Relaxed structures: I4/mmm Bi2O2Se(112) on P63/mmc WSe2(0001)

1 cell of Bi2O2Se(112) on 4 of WSe2(0001), with [1-10] along [1-100]; the film is strained by +4.0% and −1.5% in the plane and −0.6% along its normal. The learned potential PET-MAD placed the film on the substrate, for up to three pairs of terminations. DFT then relaxed up to 6 Å on each side of the interface, with the rest of the substrate held and the rest of the film rigid, and the same atoms of each slab alone.

The strained slab of I4/mmm Bi2O2Se(112) alone (18 Bi, 18 O and 9 Se atoms), relaxed in r2SCAN+rVV10:
45
Lattice="0 5.7146 0 -6.5986 0 0 0 0 33.6" pbc="T T F"
Bi -2.945 4.315 6.58
Se -4.351 1.455 6.949
O -1.267 2.981 6.89
O -1.267 5.645 6.892
Bi -6.23 4.312 7.601
Bi -1.786 1.457 8.401
O -0.007 2.938 9.31
Se -3.345 4.312 9.279
O -0.008 5.689 9.31
Bi -5 1.454 9.991
Bi -0.57 4.32 11.091
O -5.541 0.029 11.815
Se -2.244 1.448 11.819
O -5.542 2.878 11.814
Bi -3.85 4.307 12.563
Bi -6.115 1.469 13.552
O -4.433 0.021 14.305
O -4.433 2.886 14.306
Se -1.135 4.305 14.31
Bi -2.741 1.45 15.054
Bi -5.006 4.327 16.043
O -3.324 0.029 16.797
Se -0.027 1.448 16.801
O -3.325 2.878 16.796
Bi -1.632 4.307 17.544
Bi -3.897 1.469 18.534
O -2.216 0.021 19.287
O -2.215 2.886 19.288
Se -5.516 4.305 19.292
Bi -0.524 1.45 20.035
Bi -2.789 4.327 21.025
O -1.106 0.029 21.779
Se -4.408 1.448 21.783
O -1.107 2.878 21.777
Bi -6.013 4.307 22.526
Bi -1.636 1.457 23.566
O -0.029 2.928 24.279
Se -3.307 4.305 24.298
O -0.03 5.687 24.278
Bi -4.843 1.453 25.178
Bi -0.404 4.312 25.993
Se -2.302 1.452 26.641
O -5.371 2.978 26.693
O -5.374 5.644 26.695
Bi -3.684 4.312 26.999
